Relaxed structures from a DFT study of these cases:
- the reaction Cu(dmae)* + Cl* + Hdmae(g) → Cu(dmae)2* + HCl(g) (dmae = 2-dimethylaminoethoxide) at a top Cu atom (originally bonded to 4 Cl) on CuCl2(001)
- a top Cu atom (originally bonded to 4 Cl) carrying 2 dmae (the surface has 2 Cl fewer; dmae = 2-dimethylaminoethoxide) on CuCl2(001)
- a top Cu atom (originally bonded to 4 Cl) carrying 1 dmae (the surface has 1 Cl fewer; dmae = 2-dimethylaminoethoxide) on CuCl2(001)
- the etch reaction CuCl2(s) + 2 Hdmae(g) → Cu(dmae)2(g) + 2 HCl(g) (dmae = 2-dimethylaminoethoxide) of bulk CuCl2 (C2/m)
- the reaction Cu* + 2 Cl* + 2 Hdmae(g) → Cu vacancy + Cu(dmae)2(g) + 2 HCl(g) (dmae = 2-dimethylaminoethoxide) at a top Cu atom (originally bonded to 4 Cl) on CuCl2(001)
- the reaction Cu(dmae)2* → Cu vacancy + Cu(dmae)2(g) (dmae = 2-dimethylaminoethoxide) at a top Cu atom (originally bonded to 4 Cl) on CuCl2(001)
- the reaction Cu* + 2 Cl* → Cu vacancy + CuCl2(g) at a top Cu atom (originally bonded to 4 Cl) on CuCl2(001)

They can include metastable forms and reference structures, such as a clean host or a free molecule. Learned potentials proposed many of the starting structures, and made any amorphous part.

A slab (C4Cl59Cu30H10NO, net moment 30 μB), relaxed in r2SCAN+rVV10 with the first 30 atoms held:
105
Lattice="13.0369 0 0 -2.5868 12.7777 0 0 0 27.5" pbc="T T F"
Cl 9.778 0.508 6
Cl 6.129 1.36 6
Cl 2.48 2.212 6.001
Cl 11.868 3.064 6
Cl 8.219 3.916 6
Cl 4.57 4.767 6.001
Cl 0.921 5.619 6
Cl 10.309 6.471 6
Cl 6.66 7.323 6.001
Cl 3.011 8.175 6
Cl -0.638 9.027 6
Cl 8.75 9.879 6
Cl 5.101 10.73 6
Cl 1.452 11.582 6
Cl -2.197 12.434 6.001
Cu 4.473 0.582 7.36
Cu 0.824 1.434 7.36
Cu 10.212 2.286 7.36
Cu 6.563 3.138 7.36
Cu 2.914 3.989 7.36
Cu -0.735 4.841 7.36
Cu 8.653 5.693 7.36
Cu 5.004 6.545 7.36
Cu 1.355 7.397 7.36
Cu 10.743 8.249 7.36
Cu 7.094 9.1 7.36
Cu 3.445 9.952 7.36
Cu -0.204 10.804 7.36
Cu 9.184 11.656 7.36
Cu 5.535 12.508 7.36
Cl 12.207 0.654 8.721
Cl 8.557 1.506 8.719
Cl 4.905 2.36 8.718
Cl 1.261 3.21 8.721
Cl 10.647 4.062 8.719
Cl 6.997 4.915 8.716
Cl 3.347 5.767 8.718
Cl -0.301 6.619 8.719
Cl 9.087 7.471 8.719
Cl 5.438 8.323 8.718
Cl 1.788 9.175 8.718
Cl -1.861 10.028 8.717
Cl 7.53 10.876 8.721
Cl 3.879 11.73 8.718
Cl 0.229 12.582 8.718
Cl 4.841 0.253 11.729
Cl 6.966 2.791 11.707
Cl -0.351 4.528 11.748
Cl 9.067 5.354 11.725
Cl 5.428 6.192 11.713
Cl 1.744 7.082 11.745
Cl 11.154 7.951 11.731
Cl 3.823 9.629 11.739
Cl 0.175 10.498 11.749
Cl 5.917 12.189 11.746
Cl 1.203 1.15 11.777
Cl 10.6 1.967 11.755
Cl 3.287 3.731 11.801
Cl 7.435 8.773 11.805
Cl 9.548 11.346 11.775
Cu 7.362 4.607 13.025
Cu 2.123 8.899 13.041
Cu 12.578 0.359 13.126
Cu 8.921 1.202 13.093
Cu 5.282 2.045 13.057
Cu 1.64 2.944 13.142
Cu 10.995 3.778 13.084
Cu 0.052 6.328 13.075
Cu 9.469 7.177 13.068
Cu -1.517 9.734 13.09
Cu 7.89 10.543 13.143
Cu 4.262 11.404 13.096
Cu 0.583 12.297 13.085
Cu 3.804 5.51 13.167
Cu 5.812 7.893 13.192
O 4.34 7.08 14.166
Cl 5.73 3.819 14.412
Cl 7.802 6.37 14.423
Cl 0.507 8.101 14.444
Cl 7.272 0.41 14.458
Cl 3.634 1.279 14.457
Cl -0.01 2.14 14.491
Cl 9.367 2.97 14.466
Cl 2.088 4.75 14.505
Cl 11.457 5.538 14.461
Cl 9.878 8.958 14.468
Cl 6.181 9.774 14.485
Cl 2.614 10.608 14.464
Cl -1.053 11.506 14.462
Cl 8.329 12.342 14.479
C 3.983 7.334 15.518
H 2.889 7.344 15.588
H 4.32 8.344 15.771
H 4.154 5.323 16.245
C 4.471 6.323 16.545
H 6.212 8.355 16.694
N 5.897 6.285 16.79
H 5.912 4.215 17.086
H 7.555 7.412 17.339
C 6.47 7.503 17.317
C 6.337 5.116 17.523
H 7.425 5.05 17.482
H 3.931 6.559 17.484
H 6.113 7.697 18.343
H 6.032 5.174 18.581

A slab (C4Cl59Cu30H10NO, net moment 30 μB), relaxed in r2SCAN+rVV10 with the first 30 atoms held:
105
Lattice="13.0369 0 0 -2.5868 12.7777 0 0 0 27.5" pbc="T T F"
Cl 9.778 0.508 6
Cl 6.129 1.36 6
Cl 2.48 2.212 6.001
Cl 11.868 3.064 6
Cl 8.219 3.916 6
Cl 4.57 4.767 6.001
Cl 0.921 5.619 6
Cl 10.309 6.471 6
Cl 6.66 7.323 6.001
Cl 3.011 8.175 6
Cl -0.638 9.027 6
Cl 8.75 9.879 6
Cl 5.101 10.73 6
Cl 1.452 11.582 6
Cl -2.197 12.434 6.001
Cu 4.473 0.582 7.36
Cu 0.824 1.434 7.36
Cu 10.212 2.286 7.36
Cu 6.563 3.138 7.36
Cu 2.914 3.989 7.36
Cu -0.735 4.841 7.36
Cu 8.653 5.693 7.36
Cu 5.004 6.545 7.36
Cu 1.355 7.397 7.36
Cu 10.743 8.249 7.36
Cu 7.094 9.1 7.36
Cu 3.445 9.952 7.36
Cu -0.204 10.804 7.36
Cu 9.184 11.656 7.36
Cu 5.535 12.508 7.36
Cl 12.207 0.655 8.721
Cl 8.557 1.506 8.72
Cl 4.906 2.36 8.718
Cl 1.26 3.21 8.722
Cl 10.647 4.062 8.72
Cl 6.996 4.915 8.719
Cl 3.349 5.766 8.72
Cl -0.3 6.618 8.719
Cl 9.088 7.469 8.716
Cl 5.436 8.324 8.717
Cl 1.79 9.174 8.72
Cl -1.861 10.027 8.719
Cl 7.525 10.881 8.716
Cl 3.877 11.732 8.718
Cl 0.23 12.582 8.719
Cl 4.846 0.282 11.741
Cl 6.938 2.824 11.742
Cl 9.046 5.362 11.736
Cl 1.749 7.065 11.748
Cl 11.148 7.922 11.729
Cl 7.544 8.743 11.658
Cl 3.858 9.632 11.75
Cl 0.182 10.502 11.732
Cl 1.187 1.124 11.792
Cl 10.61 1.957 11.757
Cl 3.291 3.696 11.793
Cl -0.341 4.514 11.765
Cl 5.382 6.257 11.774
Cl 9.54 11.34 11.779
Cl 5.934 12.165 11.759
Cu 12.549 0.32 13.149
Cu 8.938 1.196 13.098
Cu 5.265 2.073 13.091
Cu 1.626 2.91 13.145
Cu 11.024 3.742 13.112
Cu 7.361 4.616 13.082
Cu 3.741 5.502 13.142
Cu 0.083 6.308 13.106
Cu 9.47 7.158 13.068
Cu 5.872 8.102 13.061
Cu 2.167 8.855 13.088
Cu -1.479 9.719 13.076
Cu 7.843 10.495 13.077
Cu 4.247 11.425 13.077
Cu 0.582 12.292 13.082
O 6.386 9.685 14.095
Cl 7.257 0.42 14.443
Cl 2.59 10.653 14.439
Cl 3.625 1.274 14.466
Cl -0.032 2.105 14.503
Cl 9.366 2.968 14.472
Cl 5.719 3.837 14.467
Cl 2.088 4.698 14.499
Cl 11.466 5.522 14.469
Cl 7.833 6.38 14.456
Cl 4.205 7.318 14.485
Cl 0.515 8.085 14.467
Cl 9.931 8.909 14.454
Cl -1.052 11.489 14.459
Cl 8.286 12.268 14.5
C 6.608 9.483 15.492
H 7.663 9.632 15.736
H 6.358 8.451 15.752
H 4.718 10.406 15.956
H 6.118 11.464 16.171
C 5.755 10.447 16.319
H 5.075 8.179 17.46
N 5.826 10.114 17.721
C 4.962 9.029 18.131
H 3.902 9.332 18.115
H 6.616 11.945 18.327
C 5.84 11.24 18.625
H 4.874 11.772 18.631
H 5.218 8.714 19.142
H 6.045 10.895 19.639

A slab (C4Cl59Cu30H10NO, net moment 30 μB), relaxed in r2SCAN+rVV10 with the first 30 atoms held:
105
Lattice="13.0369 0 0 -2.5868 12.7777 0 0 0 27.5" pbc="T T F"
Cl 9.778 0.508 6
Cl 6.129 1.36 6
Cl 2.48 2.212 6.001
Cl 11.868 3.064 6
Cl 8.219 3.916 6
Cl 4.57 4.767 6.001
Cl 0.921 5.619 6
Cl 10.309 6.471 6
Cl 6.66 7.323 6.001
Cl 3.011 8.175 6
Cl -0.638 9.027 6
Cl 8.75 9.879 6
Cl 5.101 10.73 6
Cl 1.452 11.582 6
Cl -2.197 12.434 6.001
Cu 4.473 0.582 7.36
Cu 0.824 1.434 7.36
Cu 10.212 2.286 7.36
Cu 6.563 3.138 7.36
Cu 2.914 3.989 7.36
Cu -0.735 4.841 7.36
Cu 8.653 5.693 7.36
Cu 5.004 6.545 7.36
Cu 1.355 7.397 7.36
Cu 10.743 8.249 7.36
Cu 7.094 9.1 7.36
Cu 3.445 9.952 7.36
Cu -0.204 10.804 7.36
Cu 9.184 11.656 7.36
Cu 5.535 12.508 7.36
Cl 12.206 0.655 8.721
Cl 8.557 1.507 8.719
Cl 4.906 2.361 8.719
Cl 1.26 3.21 8.72
Cl 10.647 4.062 8.719
Cl 6.997 4.914 8.717
Cl 3.346 5.768 8.717
Cl -0.301 6.618 8.72
Cl 9.084 7.472 8.717
Cl 5.437 8.324 8.718
Cl 1.789 9.175 8.719
Cl -1.862 10.028 8.716
Cl 7.529 10.878 8.72
Cl 3.88 11.729 8.72
Cl 0.228 12.583 8.717
Cl 4.856 0.263 11.738
Cl 6.963 2.799 11.728
Cl -0.323 4.495 11.744
Cl 9.071 5.356 11.717
Cl 5.456 6.184 11.691
Cl 1.79 7.056 11.743
Cl 11.117 7.952 11.704
Cl 0.172 10.51 11.72
Cl 1.215 1.122 11.791
Cl 10.616 1.943 11.761
Cl 3.313 3.704 11.803
Cl 7.441 8.779 11.795
Cl 3.864 9.597 11.762
Cl 9.545 11.337 11.795
Cl 5.939 12.173 11.761
Cu 12.585 0.348 13.148
Cu 8.952 1.177 13.114
Cu 5.276 2.056 13.072
Cu 1.649 2.935 13.147
Cu 11.05 3.731 13.108
Cu 7.405 4.583 13.066
Cu 3.779 5.562 13.089
Cu 0.117 6.268 13.091
Cu 9.482 7.155 13.059
Cu 5.716 7.955 13.084
Cu 2.172 8.856 13.076
Cu -1.485 9.72 13.076
Cu 4.274 11.402 13.105
Cu 0.577 12.299 13.07
Cu 7.885 10.532 13.16
O 4.272 7.142 14.145
Cl 0.46 8.12 14.374
Cl 9.905 8.922 14.448
Cl 2.593 10.631 14.449
Cl 7.29 0.401 14.469
Cl 3.642 1.271 14.462
Cl -0.004 2.135 14.508
Cl 9.39 2.953 14.471
Cl 5.774 3.797 14.46
Cl 2.101 4.781 14.478
Cl 11.486 5.519 14.456
Cl 7.889 6.324 14.453
Cl 6.2 9.71 14.511
Cl -1.039 11.484 14.464
Cl 8.336 12.314 14.508
C 4.631 6.889 15.513
H 5.701 7.065 15.642
H 4.456 5.835 15.739
H 3.804 8.779 16.091
C 3.886 7.771 16.502
H 1.692 9.199 16.729
N 2.561 7.303 16.852
H 3.138 5.313 17.193
H 4.517 7.841 17.409
C 1.707 8.336 17.393
H 0.691 7.955 17.5
C 2.531 6.094 17.646
H 1.506 5.729 17.714
H 2.058 8.668 18.385
H 2.907 6.28 18.667

A slab (C4Cl59Cu30H10NO, net moment 30 μB), relaxed in r2SCAN+rVV10 with the first 30 atoms held:
105
Lattice="13.0369 0 0 -2.5868 12.7777 0 0 0 27.5" pbc="T T F"
Cl 9.778 0.508 6
Cl 6.129 1.36 6
Cl 2.48 2.212 6.001
Cl 11.868 3.064 6
Cl 8.219 3.916 6
Cl 4.57 4.767 6.001
Cl 0.921 5.619 6
Cl 10.309 6.471 6
Cl 6.66 7.323 6.001
Cl 3.011 8.175 6
Cl -0.638 9.027 6
Cl 8.75 9.879 6
Cl 5.101 10.73 6
Cl 1.452 11.582 6
Cl -2.197 12.434 6.001
Cu 4.473 0.582 7.36
Cu 0.824 1.434 7.36
Cu 10.212 2.286 7.36
Cu 6.563 3.138 7.36
Cu 2.914 3.989 7.36
Cu -0.735 4.841 7.36
Cu 8.653 5.693 7.36
Cu 5.004 6.545 7.36
Cu 1.355 7.397 7.36
Cu 10.743 8.249 7.36
Cu 7.094 9.1 7.36
Cu 3.445 9.952 7.36
Cu -0.204 10.804 7.36
Cu 9.184 11.656 7.36
Cu 5.535 12.508 7.36
Cl 12.203 0.662 8.717
Cl 8.551 1.512 8.716
Cl 4.904 2.361 8.72
Cl 1.263 3.211 8.724
Cl 10.646 4.064 8.719
Cl 6.991 4.917 8.719
Cl 3.357 5.761 8.73
Cl -0.295 6.613 8.722
Cl 9.092 7.465 8.712
Cl 5.443 8.316 8.725
Cl 1.787 9.172 8.718
Cl -1.863 10.029 8.715
Cl 7.52 10.888 8.708
Cl 3.873 11.732 8.715
Cl 0.227 12.584 8.717
Cl 7.726 8.725 11.615
Cl 10.55 1.972 11.722
Cl 6.874 2.861 11.744
Cl 8.948 5.415 11.715
Cl 11.227 7.901 11.693
Cl 3.736 9.634 11.719
Cl 0.182 10.524 11.714
Cl 9.608 11.361 11.688
Cl 5.885 12.171 11.697
Cl 4.812 0.311 11.75
Cl 1.217 1.176 11.783
Cl -0.378 4.502 11.758
Cl 1.749 7.019 11.801
Cl 3.29 3.81 11.973
Cl 5.369 6.433 12.375
Cu 9.278 7.355 12.848
Cu -0.047 6.348 13.045
Cu -1.497 9.74 13.018
Cu 7.877 10.495 12.955
Cu 12.558 0.326 13.075
Cu 8.934 1.132 13.093
Cu 5.261 2.047 13.13
Cu 10.99 3.729 13.098
Cu 7.341 4.607 13.103
Cu 2.158 8.833 13.104
Cu 4.329 11.289 13.133
Cu 0.581 12.293 13.088
Cu 1.592 2.915 13.202
Cu 3.524 5.599 13.411
Cl 6.175 9.73 14.273
Cl 7.283 0.347 14.449
Cl 11.396 5.515 14.444
Cl 0.416 8.116 14.421
Cl 9.885 8.94 14.367
Cl -1.067 11.485 14.437
Cl 8.276 12.28 14.37
Cl 3.633 1.242 14.512
Cl -0.093 2.071 14.489
Cl 9.338 2.937 14.45
Cl 7.892 6.353 14.548
Cu 5.733 7.25 14.511
Cl 2.624 10.56 14.507
Cl 5.823 3.727 14.578
O 3.783 7.137 14.609
Cl 1.925 4.621 14.681
C 3.337 7.187 15.965
H 2.364 7.68 16.011
H 3.213 6.18 16.371
H 4.373 9.01 16.401
N 5.701 7.406 16.556
H 5.107 5.373 16.693
C 4.347 7.979 16.76
H 6.625 9.286 16.778
H 7.714 7.895 16.917
H 6.814 5.683 17.012
C 5.806 6.062 17.159
C 6.724 8.276 17.163
H 4.097 7.982 17.829
H 5.595 6.126 18.233
H 6.599 8.278 18.252

A slab (C4Cl59Cu30H10NO, net moment 30 μB), relaxed in r2SCAN+rVV10 with the first 30 atoms held:
105
Lattice="13.0369 0 0 -2.5868 12.7777 0 0 0 27.5" pbc="T T F"
Cl 9.778 0.508 6
Cl 6.129 1.36 6
Cl 2.48 2.212 6.001
Cl 11.868 3.064 6
Cl 8.219 3.916 6
Cl 4.57 4.767 6.001
Cl 0.921 5.619 6
Cl 10.309 6.471 6
Cl 6.66 7.323 6.001
Cl 3.011 8.175 6
Cl -0.638 9.027 6
Cl 8.75 9.879 6
Cl 5.101 10.73 6
Cl 1.452 11.582 6
Cl -2.197 12.434 6.001
Cu 4.473 0.582 7.36
Cu 0.824 1.434 7.36
Cu 10.212 2.286 7.36
Cu 6.563 3.138 7.36
Cu 2.914 3.989 7.36
Cu -0.735 4.841 7.36
Cu 8.653 5.693 7.36
Cu 5.004 6.545 7.36
Cu 1.355 7.397 7.36
Cu 10.743 8.249 7.36
Cu 7.094 9.1 7.36
Cu 3.445 9.952 7.36
Cu -0.204 10.804 7.36
Cu 9.184 11.656 7.36
Cu 5.535 12.508 7.36
Cl 12.209 0.652 8.722
Cl 8.56 1.506 8.72
Cl 4.908 2.359 8.72
Cl 1.262 3.209 8.722
Cl 10.649 4.06 8.72
Cl 6.999 4.913 8.717
Cl 3.349 5.766 8.719
Cl -0.301 6.618 8.718
Cl 9.088 7.47 8.72
Cl 5.44 8.321 8.719
Cl 1.788 9.175 8.717
Cl -1.86 10.026 8.719
Cl 7.532 10.875 8.722
Cl 3.879 11.73 8.718
Cl 0.229 12.582 8.718
Cl 4.872 0.22 11.717
Cl 6.996 2.782 11.732
Cl 9.085 5.338 11.727
Cl 5.452 6.185 11.722
Cl 1.752 7.057 11.702
Cl 11.159 7.918 11.738
Cl 3.855 9.627 11.699
Cl 0.177 10.475 11.738
Cl 5.957 12.168 11.746
Cl 1.227 1.126 11.793
Cl 10.638 1.939 11.762
Cl 3.32 3.705 11.807
Cl -0.317 4.496 11.754
Cl 7.459 8.761 11.812
Cl 9.565 11.323 11.793
Cu 2.211 8.827 13.049
Cu 8.952 1.183 13.095
Cu 5.308 2.001 13.073
Cu 11.053 3.731 13.105
Cu 7.415 4.576 13.067
Cu 3.773 5.551 13.114
Cu 0.092 6.299 13.069
Cu 9.488 7.136 13.082
Cu 5.729 7.967 13.107
Cu -1.486 9.705 13.088
Cu 4.266 11.413 13.058
Cu 0.614 12.268 13.081
Cu 12.608 0.325 13.152
Cu 1.7 2.904 13.17
Cu 7.908 10.522 13.166
O 4.144 7.257 14.014
Cl 5.776 3.775 14.442
Cl 0.567 8.059 14.438
Cl 2.622 10.607 14.418
Cl 7.301 0.383 14.452
Cl 3.648 1.246 14.465
Cl 0.029 2.116 14.507
Cl 9.412 2.94 14.475
Cl 2.16 4.72 14.522
Cl 11.504 5.508 14.463
Cl 7.862 6.323 14.459
Cl 9.922 8.911 14.47
Cl 6.212 9.717 14.513
Cl -1.026 11.466 14.463
Cl 8.357 12.307 14.51
C 3.933 7.426 15.414
H 2.937 7.042 15.647
H 3.933 8.498 15.636
H 5.141 5.706 15.893
H 5.937 7.262 16.159
C 4.989 6.735 16.267
H 2.726 5.884 17.375
N 4.626 6.724 17.665
H 3.963 4.728 17.895
C 3.6 5.763 18.012
H 6.439 7.514 18.327
H 6.317 5.748 18.491
C 5.759 6.697 18.564
H 3.297 5.909 19.049
H 5.413 6.809 19.592

A slab (C8Cl58Cu30H20N2O2, net moment 30 μB), relaxed in r2SCAN+rVV10 with the first 30 atoms held:
120
Lattice="13.0369 0 0 -2.5868 12.7777 0 0 0 27.5" pbc="T T F"
Cl 9.778 0.508 6
Cl 6.129 1.36 6
Cl 2.48 2.212 6.001
Cl 11.868 3.064 6
Cl 8.219 3.916 6
Cl 4.57 4.767 6.001
Cl 0.921 5.619 6
Cl 10.309 6.471 6
Cl 6.66 7.323 6.001
Cl 3.011 8.175 6
Cl -0.638 9.027 6
Cl 8.75 9.879 6
Cl 5.101 10.73 6
Cl 1.452 11.582 6
Cl -2.197 12.434 6.001
Cu 4.473 0.582 7.36
Cu 0.824 1.434 7.36
Cu 10.212 2.286 7.36
Cu 6.563 3.138 7.36
Cu 2.914 3.989 7.36
Cu -0.735 4.841 7.36
Cu 8.653 5.693 7.36
Cu 5.004 6.545 7.36
Cu 1.355 7.397 7.36
Cu 10.743 8.249 7.36
Cu 7.094 9.1 7.36
Cu 3.445 9.952 7.36
Cu -0.204 10.804 7.36
Cu 9.184 11.656 7.36
Cu 5.535 12.508 7.36
Cl 12.207 0.655 8.721
Cl 8.557 1.506 8.72
Cl 4.906 2.36 8.719
Cl 1.261 3.21 8.722
Cl 10.647 4.062 8.72
Cl 6.998 4.914 8.718
Cl 3.349 5.765 8.72
Cl -0.302 6.619 8.718
Cl 9.086 7.472 8.717
Cl 5.437 8.323 8.717
Cl 1.789 9.175 8.719
Cl -1.861 10.027 8.718
Cl 7.528 10.877 8.72
Cl 3.878 11.731 8.718
Cl 0.229 12.583 8.718
Cl 4.849 0.261 11.733
Cl 6.961 2.804 11.717
Cl -0.333 4.511 11.75
Cl 9.065 5.371 11.725
Cl 1.745 7.069 11.706
Cl 11.133 7.945 11.721
Cl 7.484 8.722 11.745
Cl 3.887 9.616 11.722
Cl 0.183 10.506 11.735
Cl 5.951 12.16 11.749
Cl 1.196 1.127 11.805
Cl 10.62 1.957 11.751
Cl 3.297 3.729 11.827
Cl 5.443 6.205 11.759
Cl 9.528 11.325 11.799
Cu 7.362 4.624 13.04
Cu 12.542 0.326 13.142
Cu 8.933 1.211 13.078
Cu 5.278 2.053 13.064
Cu 11.029 3.75 13.099
Cu 3.745 5.596 13.126
Cu 0.086 6.31 13.075
Cu 9.463 7.174 13.059
Cu 5.766 8.043 13.116
Cu 2.231 8.82 13.07
Cu -1.496 9.743 13.064
Cu 7.755 10.513 13.079
Cu 4.291 11.388 13.083
Cu 0.575 12.303 13.071
Cu 1.634 2.939 13.156
O 4.168 7.276 14.05
O 6.285 9.677 14.154
Cl 7.261 0.422 14.425
Cl 5.768 3.791 14.448
Cl 0.53 8.097 14.424
Cl 3.641 1.27 14.463
Cl -0.025 2.112 14.503
Cl 9.381 2.967 14.467
Cl 2.09 4.76 14.508
Cl 11.48 5.531 14.457
Cl 7.85 6.37 14.462
Cl 9.952 8.903 14.471
Cl 2.684 10.576 14.465
Cl -1.04 11.49 14.468
Cl 8.273 12.282 14.492
C 3.888 7.412 15.44
C 6.641 9.499 15.516
H 2.81 7.291 15.579
H 7.721 9.621 15.647
H 4.138 8.434 15.743
H 6.393 8.482 15.835
H 4.329 5.394 16.049
H 5.996 11.508 15.988
H 5.713 6.482 16.077
C 4.646 6.419 16.304
C 5.924 10.517 16.434
H 4.864 10.254 16.507
H 8.563 10.959 17.434
H 7.493 12.37 17.483
N 4.465 6.68 17.724
H 2.395 7.058 17.657
N 6.501 10.557 17.751
C 7.67 11.387 17.918
H 2.814 5.362 17.984
H 6.439 6.167 18.189
C 3.106 6.41 18.169
H 7.365 8.67 18.174
H 5.598 8.758 18.314
H 5.289 4.829 18.388
C 5.424 5.917 18.506
C 6.523 9.314 18.482
H 7.884 11.496 18.982
H 3.032 6.606 19.239
H 6.642 9.518 19.548
H 5.316 6.164 19.563

A slab (C8Cl58Cu30H20N2O2, net moment 30 μB), relaxed in r2SCAN+rVV10 with the first 30 atoms held:
120
Lattice="13.0369 0 0 -2.5868 12.7777 0 0 0 27.5" pbc="T T F"
Cl 9.778 0.508 6
Cl 6.129 1.36 6
Cl 2.48 2.212 6.001
Cl 11.868 3.064 6
Cl 8.219 3.916 6
Cl 4.57 4.767 6.001
Cl 0.921 5.619 6
Cl 10.309 6.471 6
Cl 6.66 7.323 6.001
Cl 3.011 8.175 6
Cl -0.638 9.027 6
Cl 8.75 9.879 6
Cl 5.101 10.73 6
Cl 1.452 11.582 6
Cl -2.197 12.434 6.001
Cu 4.473 0.582 7.36
Cu 0.824 1.434 7.36
Cu 10.212 2.286 7.36
Cu 6.563 3.138 7.36
Cu 2.914 3.989 7.36
Cu -0.735 4.841 7.36
Cu 8.653 5.693 7.36
Cu 5.004 6.545 7.36
Cu 1.355 7.397 7.36
Cu 10.743 8.249 7.36
Cu 7.094 9.1 7.36
Cu 3.445 9.952 7.36
Cu -0.204 10.804 7.36
Cu 9.184 11.656 7.36
Cu 5.535 12.508 7.36
Cl 12.208 0.654 8.722
Cl 8.556 1.508 8.718
Cl 4.904 2.361 8.718
Cl 1.261 3.209 8.722
Cl 10.647 4.063 8.719
Cl 6.995 4.915 8.718
Cl 3.351 5.765 8.722
Cl -0.301 6.618 8.718
Cl 9.085 7.471 8.717
Cl 5.439 8.321 8.719
Cl 1.788 9.175 8.718
Cl -1.861 10.027 8.718
Cl 7.53 10.876 8.72
Cl 3.877 11.731 8.718
Cl 0.228 12.584 8.717
Cl 4.855 0.258 11.735
Cl 10.606 1.959 11.737
Cl 6.943 2.791 11.712
Cl -0.344 4.506 11.747
Cl 9.058 5.34 11.701
Cl 1.738 7.062 11.713
Cl 11.145 7.918 11.714
Cl 3.865 9.602 11.71
Cl 0.204 10.497 11.718
Cl 5.928 12.181 11.71
Cl 1.207 1.126 11.787
Cl 3.305 3.744 11.831
Cl 5.43 6.25 11.816
Cl 7.45 8.731 11.796
Cl 9.507 11.315 11.811
Cu 7.37 4.597 13.037
Cu 9.437 7.164 13.015
Cu -1.493 9.742 13.038
Cu 4.281 11.39 13.042
Cu 12.569 0.327 13.131
Cu 8.936 1.181 13.07
Cu 5.269 2.049 13.064
Cu 1.636 2.937 13.146
Cu 11.013 3.749 13.087
Cu 0.047 6.321 13.059
Cu 2.202 8.826 13.054
Cu 0.568 12.289 13.066
Cu 3.737 5.599 13.156
Cu 5.765 8.051 13.228
Cu 7.836 10.458 13.201
O 4.15 7.273 14.113
O 6.3 9.725 14.174
Cl 7.296 0.366 14.438
Cl 7.84 6.346 14.442
Cl 0.517 8.094 14.422
Cl 9.88 8.946 14.399
Cl 2.665 10.574 14.439
Cl 3.641 1.261 14.458
Cl -0.025 2.117 14.491
Cl 9.371 2.947 14.452
Cl 5.769 3.772 14.455
Cl 2.078 4.75 14.51
Cl 11.458 5.524 14.453
Cl -1.052 11.492 14.461
Cl 8.289 12.326 14.476
C 3.857 7.35 15.506
C 6.069 10.059 15.539
H 2.779 7.215 15.626
H 4.988 10.064 15.708
H 6.4 11.088 15.699
H 4.096 8.357 15.859
H 5.655 6.288 15.987
H 4.194 5.328 16.189
H 6.618 8.101 16.196
C 4.622 6.334 16.34
C 6.709 9.126 16.556
N 8.111 9.371 16.832
H 8.636 7.347 16.851
H 7.908 11.452 17.044
C 8.774 8.243 17.454
H 9.841 8.447 17.535
H 6.116 9.18 17.49
C 8.392 10.608 17.528
H 9.468 10.788 17.524
N 4.638 6.687 17.749
H 2.669 7.41 17.852
H 6.551 5.904 18.045
H 2.829 5.686 18.255
C 3.311 6.676 18.34
H 5.246 4.776 18.467
C 5.555 5.836 18.484
H 8.376 8.056 18.467
H 8.049 10.557 18.576
H 3.382 6.936 19.396
H 5.606 6.162 19.524
